Relaxed crystal structures

TlPbCuAs2S5 (P-1), relaxed in HSE06:
{"group": "P-1", "cell": {"a": 7.931, "b": 8.128, "c": 9.34, "alpha": 68.38, "beta": 75.13, "gamma": 64.46}, "sites": [["Tl", "2i", 0.2377, 0.3358, 0.3776], ["Pb", "2i", 0.2468, 0.0479, 0.9173], ["Cu", "2i", 0.3776, 0.7961, 0.3769], ["As", "2i", 0.0582, 0.8621, 0.6883], ["As", "2i", 0.4131, 0.4483, 0.8629], ["S", "2i", 0.1466, 0.6882, 0.931], ["S", "2i", 0.1347, 0.8695, 0.2479], ["S", "2i", 0.3236, 0.3885, 0.6872], ["S", "2i", 0.3212, 0.9203, 0.5756], ["S", "2i", 0.3781, 0.2104, 0.0752]]}

TlCuTiSe3 (P21/m), relaxed in HSE06:
{"group": "P2_1/m", "cell": {"a": 8.198, "b": 3.748, "c": 9.922, "beta": 113.45}, "sites": [["Tl", "2e", 0.2326, 0.25, 0.2169], ["Cu", "2e", 0.4232, 0.25, 0.8966], ["Ti", "2e", 0.8025, 0.25, 0.3312], ["Se", "2e", 0.4, 0.25, 0.6475], ["Se", "2e", 0.7491, 0.25, 0.0682], ["Se", "2e", 0.9583, 0.25, 0.622]]}

TlCuTiSe3 (Cmcm), relaxed in HSE06:
{"group": "Cmcm", "cell": {"a": 3.728, "b": 14.721, "c": 9.886}, "sites": [["Tl", "4c", 0, 0.751, 0.25], ["Cu", "4c", 0, 0.4608, 0.25], ["Ti", "4a", 0, 0, 0], ["Se", "4c", 0, 0.064, 0.25], ["Se", "8f", 0, 0.3808, 0.0408]]}

Tl2Cu2SnS4 (Ibam), relaxed in HSE06:
{"group": "Ibam", "cell": {"a": 5.388, "b": 11.495, "c": 13.635}, "sites": [["Tl", "8j", 0.2377, 0.3795, 0], ["Cu", "8g", 0, 0.2773, 0.25], ["Sn", "4a", 0, 0, 0.25], ["S", "16k", 0.2278, 0.1291, 0.1448]]}
